Relaxed structures from a DFT study of an O vacancy near the interface of SiO2 on the polar faces of GaN

They can include metastable forms and reference structures, such as a clean host or a free molecule. Learned potentials proposed many of the starting structures, and made any amorphous part.

A periodic cell (Ga79H6N75O72Si33), relaxed in HSE06:
265
Lattice="11.4786 0 0 -0.4415 11.4701 0 0.483 -0.349 25.1699" pbc="T T T"
N 8.467 7.24 0.525
N 2.311 8.883 0.454
N 4.605 11.153 0.622
N 9.392 4.218 0.719
N 3.232 5.768 0.734
N 0.127 6.513 0.741
N 5.421 8.051 0.706
N 6.257 4.915 0.756
N 10.721 9.601 0.842
N 1.901 0.494 0.866
N 10.325 1.222 0.922
N 7.211 1.961 0.911
N 1.021 3.503 0.87
N 7.732 10.389 0.862
N 4.124 2.756 0.981
Ga 4.083 9.387 1.231
Ga 8.024 5.468 1.277
Ga 1.89 7.099 1.279
Ga 10.265 7.774 1.27
Ga 7.21 8.584 1.34
Ga 1.04 10.124 1.335
Ga 6.77 0.15 1.4
Ga 3.73 0.918 1.369
Ga 11.133 4.774 1.384
Ga 5.01 6.239 1.381
Ga 0.574 1.738 1.515
Ga 8.99 2.467 1.452
Ga 5.894 3.222 1.536
Ga 2.776 4.03 1.45
Ga 9.466 10.925 1.509
N 4.106 9.357 3.23
N 3.693 0.927 3.347
N 11.162 4.763 3.341
N 8.077 5.534 3.267
N 5.005 6.296 3.32
N 1.913 7.089 3.259
N 10.265 7.818 3.258
N 7.208 8.575 3.291
N 1.036 10.111 3.296
N 6.771 0.159 3.359
N 0.599 1.716 3.435
N 8.971 2.475 3.402
N 5.89 3.229 3.448
N 2.782 4.017 3.383
N 9.435 10.886 3.43
Ga 3.233 5.815 3.949
Ga 0.135 6.567 3.912
Ga 8.524 7.299 3.949
Ga 5.432 8.09 3.929
Ga 2.364 8.857 3.94
Ga 1.925 0.416 3.981
Ga 10.306 1.208 4.042
Ga 7.213 1.939 4.023
Ga 4.105 2.718 4.004
Ga 1.015 3.511 4.012
Ga 9.389 4.276 3.978
Ga 6.334 5.037 3.986
Ga 10.756 9.582 3.963
Ga 7.656 10.353 3.985
Ga 4.563 11.117 3.967
N 1.913 0.422 5.939
N 4.109 2.733 5.949
N 1.019 3.502 5.947
N 9.39 4.276 5.93
N 6.331 5.043 5.931
N 3.253 5.813 5.892
N 0.147 6.572 5.883
N 8.529 7.315 5.912
N 5.451 8.093 5.898
N 2.37 8.872 5.9
N 10.766 9.603 5.915
N 7.666 10.361 5.938
N 4.572 11.127 5.928
N 10.313 1.202 5.988
N 7.209 1.954 5.959
Ga 3.68 0.933 6.546
Ga 2.788 4.04 6.534
Ga 11.165 4.784 6.524
Ga 1.928 7.082 6.507
Ga 6.785 0.164 6.573
Ga 0.612 1.711 6.59
Ga 8.973 2.482 6.569
Ga 5.891 3.255 6.555
Ga 8.078 5.548 6.601
Ga 5.012 6.315 6.568
Ga 10.29 7.84 6.553
Ga 7.213 8.588 6.58
Ga 4.136 9.349 6.575
Ga 1.033 10.116 6.588
Ga 9.439 10.865 6.575
N 1.954 7.09 8.435
N 6.8 0.17 8.519
N 3.682 0.944 8.493
N 8.968 2.472 8.506
N 5.887 3.265 8.5
N 2.776 4.065 8.466
N 11.158 4.781 8.464
N 5.028 6.315 8.527
N 10.285 7.861 8.506
N 7.229 8.596 8.541
N 4.154 9.35 8.545
N 9.462 10.865 8.525
N 0.636 1.717 8.57
N 8.067 5.542 8.566
N 1.034 10.126 8.568
Ga 4.091 2.771 9.045
Ga 0.179 6.586 9.003
Ga 10.297 1.192 9.109
Ga 7.193 1.972 9.136
Ga 1.029 3.559 9.108
Ga 9.403 4.251 9.14
Ga 2.365 8.837 9.149
Ga 4.584 11.169 9.111
Ga 1.964 0.418 9.196
Ga 6.295 5.024 9.237
Ga 3.255 5.826 9.16
Ga 8.541 7.324 9.205
Ga 5.493 8.066 9.207
Ga 7.706 10.378 9.202
Ga 10.753 9.607 9.267
N 4.029 2.804 10.926
N 0.243 6.594 10.869
N 10.339 1.214 11.035
N 7.156 1.972 11.078
N 0.985 3.578 11.109
N 9.396 4.224 11.08
N 3.271 5.831 11.079
N 2.413 8.853 11.102
N 7.767 10.405 11.124
N 4.561 11.196 11.068
N 6.246 4.993 11.25
N 8.541 7.303 11.181
N 5.512 8.087 11.224
N 1.982 0.452 11.293
N 10.794 9.556 11.289
Ga 0.604 1.758 11.408
Ga 4.177 9.396 11.471
Ga 11.134 4.911 11.582
Ga 6.826 0.171 11.719
Ga 3.805 1.089 11.728
Ga 8.949 2.437 11.703
Ga 5.763 3.149 11.699
Ga 10.371 7.664 11.678
Ga 2.79 4.074 11.754
Ga 8.051 5.485 11.76
Ga 1.928 7.046 11.774
Ga 7.298 8.663 11.881
Ga 1.108 10.057 11.911
Ga 4.945 6.315 11.96
Ga 9.523 10.945 12.001
O 10.655 6.037 13.061
O 4.878 2 13.167
H 2.763 3.95 13.279
H 1.708 6.923 13.282
O 8.726 1.873 13.416
O 6.047 11.108 13.395
O 8.2 5.287 13.543
O 7.408 8.882 13.695
O 1.35 9.705 13.672
O 4.742 6.386 13.783
Si 9.57 0.685 14.123
Si 9.635 5.492 14.217
Si 6.916 10.239 14.436
Si 4.934 2.347 14.776
O 6.032 3.558 14.827
O 10.151 4.086 14.805
O 3.077 8.023 14.969
Si 2.271 9.429 14.955
O 3.389 10.612 14.97
O 8.197 11.125 14.968
O 10.642 1.472 15.1
Si 3.871 6.618 15.124
O 3.494 2.842 15.3
O 2.775 5.404 15.291
O 9.658 6.663 15.329
O 0.968 3.335 15.563
O 5.386 1.1 15.688
Si 10.88 2.971 15.721
O 5.89 10.056 15.687
Si 2.442 3.929 15.876
O 7.35 5.731 16.027
Si 4.607 11.003 15.968
Si 6.743 4.213 16.129
O 1.414 9.501 16.305
Si 8.505 6.823 16.434
O 4.744 6.677 16.534
O 7.854 3.171 16.638
O 8.143 8.395 16.618
O 10.399 9.815 16.862
O 10.312 3.044 17.26
O 5.578 4.321 17.253
O 2.511 4.027 17.466
Si 0.391 9.544 17.52
Si 8.921 9.543 17.473
O 4.125 10.778 17.49
O 7.947 10.811 17.684
Si 5.234 5.801 17.835
Si 8.815 3.03 17.937
O 9.087 6.391 17.874
O 0.454 8.133 18.331
O 0.808 10.761 18.522
O 6.578 6.236 18.69
O 8.53 1.679 18.756
Si 2.664 4.774 18.872
O 4.015 5.676 18.881
Si 4.787 -0.228 19.023
Si 7.913 0.206 18.977
O 8.435 4.215 18.991
Si 8.13 5.811 19.042
O 9.29 9.099 18.992
O 6.327 0.223 19.154
O 1.401 5.744 19.152
O 3.9 1.1 19.292
Si 0.942 7.232 19.587
O 2.774 3.57 19.923
O 3.947 9.994 20.001
Si 1.104 -0.223 20.068
O 2.238 7.944 20.239
O 1.575 1.302 20.342
Si 3.039 2.033 20.302
Si 9.343 10.007 20.337
O 8.061 10.982 20.323
O 8.589 6.443 20.452
O 10.603 11.005 20.478
O 11.194 7.059 20.653
Si 2.805 9.294 20.927
O 1.578 10.336 21.028
Si 9.719 7.264 21.278
O 9.382 8.842 21.438
O 3.908 2.176 21.657
O 5.335 0.06 22.354
O 3.216 8.892 22.451
Si 4.814 1.502 22.799
O 9.626 6.729 22.827
O 5.723 8.989 23.431
O 6.03 2.277 23.544
O 4.931 4.517 23.515
O 9.801 2.255 23.637
O 11.069 4.619 23.563
O 2.34 5.078 23.581
O 1.111 7.679 23.557
O 8.368 4.421 23.658
O 6.975 6.592 23.677
O 7.796 -0.226 23.826
O 1.131 1.201 23.756
O 4.281 6.946 23.832
Si 2.298 8.715 23.794
O 8.33 8.659 23.848
Ga 5.609 10.732 23.791
O 9.917 10.673 23.842
Ga 0.772 5.921 23.95
O 1.695 10.23 23.879
O 3.704 1.079 23.97
Ga 6.606 4.026 23.97
Si 8.528 7.074 23.957
Ga 10.866 0.912 24.116
Si 9.802 3.792 24.065
Si 3.788 5.417 24.109
Si 5.742 7.59 24.109
Si 2.33 0.305 24.279
Si 8.454 10.191 24.264
H 1.51 3.1 25.018
H 11.148 9.371 24.997
H 7.673 1.576 25.057
H 4.68 2.419 25.136

A periodic cell (Ga79H6N75O72Si33, charge -1, net moment 1 μB), relaxed in HSE06:
265
Lattice="11.4786 0 0 -0.4415 11.4701 0 0.483 -0.349 25.1699" pbc="T T T"
N 2.314 8.884 0.445
N 8.47 7.242 0.519
N 4.608 11.154 0.617
N 9.394 4.219 0.708
N 6.261 4.916 0.749
N 3.236 5.769 0.727
N 0.129 6.515 0.734
N 5.424 8.052 0.702
N 10.724 9.602 0.833
N 1.904 0.496 0.856
N 10.327 1.224 0.911
N 7.212 1.961 0.903
N 1.024 3.505 0.859
N 7.733 10.391 0.853
N 4.127 2.757 0.971
Ga 4.085 9.388 1.233
Ga 8.027 5.469 1.277
Ga 1.893 7.1 1.279
Ga 10.269 7.775 1.271
Ga 7.213 8.586 1.341
Ga 1.042 10.125 1.332
Ga 6.773 0.152 1.403
Ga 3.733 0.92 1.369
Ga 8.992 2.468 1.448
Ga 2.779 4.03 1.447
Ga 11.135 4.774 1.381
Ga 5.013 6.239 1.381
Ga 0.577 1.739 1.509
Ga 5.896 3.222 1.534
Ga 9.469 10.926 1.505
N 4.109 9.357 3.224
N 3.696 0.928 3.338
N 11.164 4.763 3.33
N 8.08 5.535 3.26
N 5.008 6.296 3.315
N 1.916 7.089 3.253
N 10.268 7.818 3.252
N 7.211 8.576 3.286
N 1.038 10.11 3.286
N 6.774 0.16 3.354
N 0.601 1.717 3.422
N 8.974 2.476 3.391
N 5.893 3.229 3.441
N 2.787 4.018 3.373
N 9.437 10.886 3.42
Ga 0.137 6.566 3.916
Ga 5.434 8.091 3.932
Ga 2.366 8.858 3.943
Ga 1.928 0.416 3.98
Ga 10.309 1.209 4.039
Ga 7.218 1.94 4.026
Ga 4.108 2.718 4.006
Ga 1.018 3.512 4.008
Ga 9.393 4.275 3.98
Ga 6.338 5.037 3.988
Ga 3.236 5.814 3.951
Ga 8.527 7.3 3.952
Ga 10.759 9.584 3.966
Ga 7.66 10.355 3.988
Ga 4.565 11.119 3.971
N 1.917 0.421 5.922
N 4.112 2.732 5.943
N 1.022 3.503 5.931
N 9.394 4.275 5.923
N 6.335 5.042 5.927
N 3.256 5.812 5.887
N 0.149 6.57 5.877
N 8.533 7.314 5.907
N 5.454 8.093 5.894
N 2.372 8.873 5.895
N 10.769 9.604 5.909
N 7.67 10.362 5.933
N 4.574 11.128 5.923
N 10.315 1.202 5.972
N 7.214 1.954 5.954
Ga 2.785 4.037 6.542
Ga 11.171 4.778 6.534
Ga 1.93 7.082 6.51
Ga 6.787 0.165 6.577
Ga 3.676 0.933 6.557
Ga 0.616 1.71 6.59
Ga 8.981 2.479 6.578
Ga 5.894 3.253 6.561
Ga 8.084 5.545 6.606
Ga 5.015 6.313 6.571
Ga 10.295 7.841 6.557
Ga 7.218 8.588 6.585
Ga 4.137 9.35 6.578
Ga 1.035 10.124 6.598
Ga 9.444 10.87 6.584
N 1.956 7.091 8.431
N 6.802 0.172 8.515
N 3.675 0.943 8.49
N 0.642 1.714 8.529
N 8.98 2.469 8.503
N 5.893 3.263 8.498
N 2.774 4.059 8.462
N 11.166 4.774 8.461
N 5.031 6.313 8.523
N 10.289 7.858 8.503
N 7.233 8.596 8.539
N 4.157 9.35 8.54
N 9.468 10.87 8.521
N 8.071 5.541 8.564
N 1.036 10.133 8.562
Ga 4.09 2.767 9.045
Ga 0.182 6.575 9.007
Ga 10.337 1.201 9.144
Ga 7.208 1.972 9.142
Ga 9.413 4.246 9.146
Ga 2.361 8.843 9.148
Ga 4.58 11.175 9.111
Ga 1.025 3.523 9.152
Ga 6.298 5.021 9.241
Ga 3.252 5.818 9.158
Ga 8.546 7.322 9.207
Ga 5.495 8.066 9.208
Ga 7.715 10.385 9.204
Ga 1.939 0.443 9.251
Ga 10.759 9.612 9.268
N 4.036 2.802 10.922
N 0.242 6.597 10.871
N 10.357 1.217 11.029
N 7.165 1.973 11.08
N 0.991 3.575 11.096
N 9.399 4.225 11.081
N 3.277 5.832 11.069
N 2.417 8.846 11.096
N 7.766 10.402 11.122
N 4.572 11.195 11.064
N 6.25 4.991 11.249
N 8.544 7.301 11.181
N 5.515 8.085 11.22
N 1.987 0.44 11.262
N 10.798 9.558 11.284
Ga 4.178 9.398 11.459
Ga 11.157 4.893 11.583
Ga 6.83 0.173 11.714
Ga 3.778 1.08 11.709
Ga 8.98 2.418 11.699
Ga 5.763 3.14 11.694
Ga 2.77 4.065 11.74
Ga 10.377 7.673 11.668
Ga 8.06 5.476 11.759
Ga 1.931 7.044 11.765
Ga 0.58 1.776 11.859
Ga 7.303 8.665 11.876
Ga 1.119 10.082 11.893
Ga 4.943 6.309 11.952
Ga 9.539 10.977 11.983
O 10.668 6.017 13.069
O 4.878 2 13.166
H 2.817 3.992 13.269
H 1.722 6.911 13.274
O 8.735 1.884 13.426
O 6.052 11.117 13.396
O 8.201 5.294 13.548
O 7.394 8.875 13.694
O 1.358 9.682 13.656
O 4.739 6.386 13.783
Si 9.585 0.693 14.126
Si 9.639 5.489 14.217
Si 6.923 10.242 14.426
Si 4.926 2.346 14.768
O 6.023 3.559 14.841
O 10.131 4.095 14.85
Si 2.27 9.424 14.942
O 3.075 8.02 14.986
O 3.39 10.606 14.967
O 8.206 11.116 14.962
Si 3.867 6.613 15.12
O 10.589 1.466 15.189
O 3.488 2.84 15.304
O 2.769 5.403 15.302
O 9.653 6.672 15.326
O 0.954 3.338 15.599
O 5.378 1.102 15.69
Si 10.864 2.972 15.749
O 5.897 10.06 15.683
Si 2.434 3.924 15.875
O 7.346 5.73 16.037
Si 4.61 11.002 15.955
Si 6.74 4.21 16.137
O 1.41 9.506 16.295
Si 8.502 6.823 16.43
O 4.741 6.672 16.535
O 8.137 8.396 16.624
O 7.848 3.17 16.657
O 10.395 9.818 16.862
O 10.31 3.072 17.301
O 5.582 4.321 17.271
O 2.527 4.024 17.469
Si 0.39 9.547 17.508
Si 8.915 9.549 17.467
O 4.131 10.774 17.483
O 7.945 10.819 17.689
Si 5.232 5.804 17.836
O 9.083 6.391 17.874
Si 8.81 3.04 17.954
O 0.452 8.137 18.325
O 0.81 10.762 18.516
O 6.571 6.251 18.696
O 8.523 1.688 18.776
Si 2.667 4.776 18.869
O 4.015 5.683 18.889
Si 4.785 -0.226 19.011
Si 7.91 0.212 18.981
O 8.417 4.223 19.01
Si 8.122 5.821 19.042
O 9.285 9.104 18.989
O 1.401 5.745 19.146
O 6.324 0.224 19.16
O 3.897 1.104 19.276
Si 0.941 7.233 19.578
O 2.771 3.575 19.927
O 3.939 10.001 19.996
Si 1.103 -0.222 20.06
O 2.236 7.945 20.232
O 1.578 1.302 20.338
Si 3.041 2.035 20.292
Si 9.342 10.013 20.331
O 8.057 10.983 20.327
O 8.584 6.458 20.451
O 10.6 11.016 20.467
O 11.194 7.059 20.646
Si 2.801 9.295 20.921
O 1.57 10.334 21.024
Si 9.721 7.271 21.274
O 9.394 8.851 21.435
O 3.919 2.171 21.643
O 5.337 0.054 22.353
O 3.217 8.891 22.443
Si 4.818 1.5 22.791
O 9.628 6.734 22.822
O 5.724 8.99 23.427
O 6.035 2.276 23.532
O 4.934 4.517 23.509
O 1.113 7.681 23.549
O 9.81 2.259 23.622
O 8.37 4.419 23.645
O 11.07 4.624 23.552
O 2.344 5.083 23.573
O 1.133 1.198 23.743
O 6.978 6.595 23.672
O 7.799 -0.225 23.815
O 4.286 6.946 23.825
Si 2.301 8.716 23.79
O 8.331 8.663 23.839
Ga 5.611 10.733 23.795
O 9.917 10.676 23.832
Ga 0.775 5.924 23.948
O 1.702 10.232 23.869
O 3.703 1.086 23.958
Ga 6.609 4.025 23.968
Si 8.531 7.079 23.954
Ga 10.868 0.914 24.112
Si 9.805 3.795 24.057
Si 3.792 5.418 24.105
Si 5.745 7.593 24.107
Si 2.333 0.307 24.272
Si 8.456 10.195 24.258
H 7.672 1.574 25.049
H 1.515 3.103 25.008
H 11.151 9.37 24.988
H 4.682 2.42 25.127

A periodic cell (Ga79H6N75O72Si33, charge -2), relaxed in HSE06:
265
Lattice="11.4786 0 0 -0.4415 11.4701 0 0.483 -0.349 25.1699" pbc="T T T"
N 2.295 8.878 0.435
N 8.458 7.236 0.504
N 4.595 11.143 0.597
N 9.383 4.21 0.688
N 6.25 4.908 0.732
N 3.226 5.76 0.704
N 0.118 6.501 0.715
N 5.412 8.046 0.68
N 1.014 3.493 0.844
N 10.71 9.591 0.819
N 7.722 10.383 0.832
N 1.887 0.483 0.852
N 10.316 1.215 0.897
N 7.202 1.953 0.884
N 4.117 2.748 0.955
Ga 4.073 9.379 1.221
Ga 8.017 5.46 1.264
Ga 1.881 7.086 1.267
Ga 10.259 7.763 1.259
Ga 7.201 8.578 1.328
Ga 1.025 10.115 1.332
Ga 6.761 0.143 1.386
Ga 3.72 0.911 1.355
Ga 8.98 2.459 1.437
Ga 2.769 4.02 1.432
Ga 11.125 4.762 1.368
Ga 5.001 6.231 1.364
Ga 0.565 1.73 1.505
Ga 5.886 3.212 1.52
Ga 9.457 10.915 1.492
N 8.074 5.52 3.24
N 1.909 7.074 3.232
N 10.263 7.803 3.232
N 4.1 9.345 3.204
N 6.766 0.148 3.331
N 3.689 0.916 3.318
N 11.158 4.749 3.312
N 4.999 6.281 3.293
N 7.203 8.562 3.264
N 1.031 10.096 3.274
N 0.595 1.702 3.41
N 8.966 2.463 3.374
N 5.884 3.214 3.421
N 2.78 4.003 3.354
N 9.431 10.871 3.402
Ga 3.228 5.797 3.941
Ga 0.132 6.551 3.906
Ga 8.522 7.286 3.936
Ga 5.426 8.075 3.917
Ga 2.358 8.842 3.933
Ga 1.924 0.402 3.974
Ga 10.301 1.194 4.029
Ga 7.209 1.926 4.013
Ga 4.101 2.703 4.001
Ga 1.014 3.498 3.998
Ga 9.388 4.262 3.969
Ga 6.33 5.02 3.973
Ga 10.753 9.568 3.956
Ga 7.65 10.342 3.972
Ga 4.558 11.107 3.959
N 1.918 0.402 5.907
N 7.208 1.937 5.933
N 4.108 2.713 5.933
N 1.023 3.483 5.913
N 9.395 4.26 5.904
N 6.33 5.019 5.902
N 3.247 5.789 5.869
N 0.15 6.553 5.859
N 8.534 7.297 5.881
N 5.45 8.071 5.866
N 2.368 8.855 5.874
N 10.77 9.582 5.89
N 7.662 10.344 5.905
N 4.571 11.116 5.899
N 10.312 1.182 5.953
Ga 2.781 4.016 6.547
Ga 11.177 4.761 6.523
Ga 1.931 7.067 6.507
Ga 10.296 7.821 6.549
Ga 6.784 0.147 6.569
Ga 3.675 0.912 6.564
Ga 0.617 1.691 6.579
Ga 8.975 2.461 6.561
Ga 5.89 3.234 6.56
Ga 8.077 5.53 6.585
Ga 5.008 6.289 6.555
Ga 7.214 8.569 6.565
Ga 4.135 9.336 6.561
Ga 1.037 10.106 6.598
Ga 9.439 10.843 6.561
N 11.183 4.755 8.442
N 1.964 7.076 8.42
N 6.81 0.153 8.496
N 3.678 0.917 8.49
N 0.642 1.69 8.506
N 8.979 2.454 8.476
N 5.895 3.238 8.493
N 2.769 4.029 8.463
N 8.063 5.525 8.529
N 5.023 6.274 8.487
N 10.298 7.831 8.488
N 7.234 8.569 8.5
N 4.162 9.337 8.493
N 9.466 10.829 8.483
N 1.043 10.117 8.552
Ga 0.197 6.555 9.006
Ga 10.333 1.161 9.101
Ga 7.212 1.947 9.141
Ga 4.092 2.74 9.055
Ga 9.42 4.243 9.102
Ga 4.593 11.138 9.132
Ga 1.019 3.485 9.166
Ga 6.295 5.003 9.238
Ga 3.253 5.794 9.157
Ga 8.544 7.3 9.184
Ga 5.479 8.04 9.175
Ga 2.39 8.834 9.161
Ga 7.714 10.353 9.184
Ga 1.936 0.428 9.262
Ga 10.767 9.593 9.256
N 4.045 2.778 10.933
N 0.259 6.569 10.871
N 10.331 1.153 10.954
N 9.416 4.243 11.011
N 4.612 11.182 11.049
N 7.192 1.962 11.086
N 0.98 3.517 11.109
N 3.274 5.796 11.068
N 5.519 8.011 11.094
N 2.444 8.835 11.074
N 7.757 10.346 11.097
N 6.26 4.964 11.246
N 8.568 7.266 11.157
N 1.98 0.439 11.267
N 10.807 9.537 11.267
Ga 9.014 2.435 11.593
Ga 11.165 4.865 11.58
Ga 10.393 7.663 11.627
Ga 6.852 0.155 11.729
Ga 3.801 1.034 11.681
Ga 5.774 3.116 11.703
Ga 2.762 4.035 11.744
Ga 8.076 5.446 11.747
Ga 4.211 9.357 11.656
Ga 1.955 7.051 11.757
Ga 7.265 8.587 11.796
Ga 0.538 1.726 11.918
Ga 4.951 6.315 11.932
Ga 1.149 10.057 11.875
Ga 9.487 10.931 11.976
O 10.71 5.948 13.089
O 4.908 1.996 13.189
H 2.772 3.963 13.275
H 1.758 6.935 13.273
O 9.215 2.205 13.374
O 4.593 9.509 13.395
O 6.941 -0.117 13.505
O 8.238 5.244 13.534
O 7.136 8.774 13.616
O 1.402 9.708 13.643
Si 10.463 1.223 13.731
O 4.72 6.404 13.775
Si 6.035 9.894 14.031
Si 9.647 5.513 14.238
Si 4.944 2.355 14.787
O 6.069 3.54 14.885
Si 2.236 9.444 14.978
O 10.126 4.242 15.096
Si 3.892 6.675 15.13
O 3.063 8.057 15.116
O 9.585 6.8 15.241
O 10.744 1.592 15.319
O 3.506 2.894 15.291
O 2.808 5.463 15.345
O 3.141 10.757 15.29
O 5.721 10.073 15.626
O 0.99 3.499 15.716
O 5.336 1.134 15.763
Si 10.921 3.103 15.906
Si 2.505 3.992 15.916
O 7.367 5.725 16.03
Si 4.515 11.054 16.069
Si 6.777 4.205 16.172
O 1.21 9.371 16.23
Si 8.485 6.861 16.402
O 4.797 6.703 16.542
O 7.89 3.184 16.731
O 8.059 8.411 16.658
O 10.293 9.874 16.956
O 5.626 4.348 17.311
O 10.363 3.12 17.453
O 2.672 4.038 17.511
Si 0.317 9.553 17.509
Si 8.811 9.556 17.52
O 4.235 10.797 17.632
O 7.866 10.857 17.727
Si 5.277 5.845 17.843
O 9.112 6.401 17.83
Si 8.839 3.077 18.036
O 0.372 8.185 18.406
O 0.849 10.78 18.463
O 6.616 6.31 18.694
O 8.566 1.718 18.855
Si 2.733 4.823 18.894
O 4.078 5.732 18.929
Si 8.162 5.874 19.031
O 9.151 9.078 19.035
Si 4.832 -0.166 19.136
Si 7.92 0.258 19.055
O 8.432 4.272 19.071
O 1.454 5.797 19.114
O 6.349 0.333 19.323
O 3.91 1.15 19.343
Si 0.958 7.259 19.593
Si 1.118 -0.195 20.001
O 2.777 3.634 19.978
O 3.982 10.045 20.094
O 2.253 7.989 20.231
O 1.558 1.34 20.298
Si 3.019 2.083 20.322
Si 9.349 10.014 20.343
O 8.629 6.52 20.436
O 8.081 11.005 20.385
O 10.612 11.018 20.377
O 11.249 7.021 20.695
Si 2.802 9.333 20.945
O 1.574 10.381 21.001
Si 9.771 7.283 21.289
O 9.503 8.873 21.46
O 3.858 2.192 21.701
O 5.333 0.071 22.342
O 3.19 8.916 22.469
Si 4.793 1.499 22.804
O 9.634 6.729 22.828
O 5.721 8.985 23.398
O 6.007 2.277 23.548
O 4.93 4.526 23.479
O 11.063 4.606 23.532
O 2.336 5.081 23.548
O 1.091 7.669 23.54
O 9.797 2.249 23.602
O 8.359 4.406 23.622
O 1.125 1.202 23.735
O 6.972 6.592 23.655
O 7.785 -0.231 23.796
O 4.276 6.945 23.805
Si 2.265 8.714 23.8
O 8.323 8.661 23.812
Ga 5.596 10.726 23.778
O 9.904 10.677 23.812
Ga 0.762 5.909 23.933
Si 8.523 7.078 23.944
O 1.637 10.221 23.871
O 3.695 1.04 23.969
Si 9.793 3.784 24.04
Ga 6.598 4.028 23.959
Ga 10.859 0.911 24.103
Si 3.783 5.416 24.083
Si 5.736 7.589 24.087
Si 8.444 10.191 24.241
Si 2.307 0.292 24.273
H 7.662 1.567 25.031
H 1.502 3.086 24.993
H 11.144 9.359 24.974
H 4.683 2.414 25.113
